Relaxed point defects in AgSbSiO5 (C2/c)

Each is one defect in a periodic cell, named by the atoms that it adds and removes. Nearby atoms may have rearranged, and its site needn't be the most stable one. Unless it was free, the lattice is the bulk crystal's, which may come from another functional.

One O vacancy (Ag10O49Sb10Si10), relaxed in r2SCAN:
79
Lattice="6.5175 4.3774 -6.5956 7.1532 4.3774 6.4082 17.4063 0 6.2677" pbc="T T T"
O 6.487 3.791 -3.917
Sb 8.31 4.433 -3.25
O 10.187 5.009 -2.735
Ag 11.038 2.976 -1.801
O 14.43 5.091 -1.84
Si 11.049 6.033 -1.796
O 6.571 2.553 -0.9
O 18.696 4.962 -0.913
O 11.881 5.064 -0.779
O 1.599 0.643 -0.642
Sb 20.505 4.397 -0.318
Sb 13.671 4.416 -0.182
O 8.721 3.771 0.427
O 15.477 3.808 0.4
O 20.751 6.208 0.468
O 10.541 1.804 0.646
O 13.925 6.21 0.642
O 3.66 1.808 0.772
Ag 23.178 5.811 1.223
O 19.752 3.709 1.338
Si 19.732 7.15 1.35
Si 16.337 2.803 1.356
O 12.88 3.714 1.449
Ag 6.098 1.475 1.451
Si 9.496 2.767 1.466
O 6.151 3.775 1.46
Ag 9.453 5.814 1.527
Ag 16.268 5.86 1.504
Si 12.859 7.147 1.472
O 16.22 8.152 1.467
O 15.32 1.828 2.193
O 18.692 6.193 2.18
O 25.512 6.288 2.18
O 8.443 1.818 2.298
O 11.83 6.182 2.311
O 20.587 8.124 2.345
O 17.172 3.771 2.375
O 10.304 3.748 2.494
Sb 18.969 4.398 2.973
Sb 8.707 0.024 3.121
Sb 12.096 4.378 3.105
O 20.76 5.05 3.56
O 10.495 0.621 3.746
O 13.909 4.981 3.692
O 22.672 6.98 3.748
O 19.238 2.598 3.783
O 15.786 6.924 3.826
O 5.557 2.585 3.914
O 12.358 2.574 3.896
Ag 25.016 7.149 4.514
O 14.802 0.68 4.637
Si 18.195 1.64 4.615
Ag 14.78 2.941 4.618
Ag 21.576 2.961 4.642
O 18.187 5.08 4.615
Si 21.593 6.036 4.556
Si 11.328 1.613 4.741
Si 14.758 5.972 4.675
Ag 7.927 2.972 4.773
O 11.317 5.052 4.753
O 27.375 6.977 5.276
O 20.569 6.988 5.414
O 17.149 2.587 5.451
O 22.448 5.028 5.519
O 10.306 2.557 5.623
O 15.604 4.994 5.67
Sb 24.314 4.432 6.035
Sb 17.415 4.387 6.254
Sb 10.536 4.375 6.411
O 29.446 8.115 6.701
O 19.216 3.758 6.843
O 24.543 6.282 6.867
O 12.346 3.786 7.003
Si 20.049 2.79 7.864
O 16.641 3.699 7.895
Ag 20.063 5.83 7.851
O 20.93 3.803 8.795
Sb 22.741 4.398 9.381
O 24.53 5.027 10.012
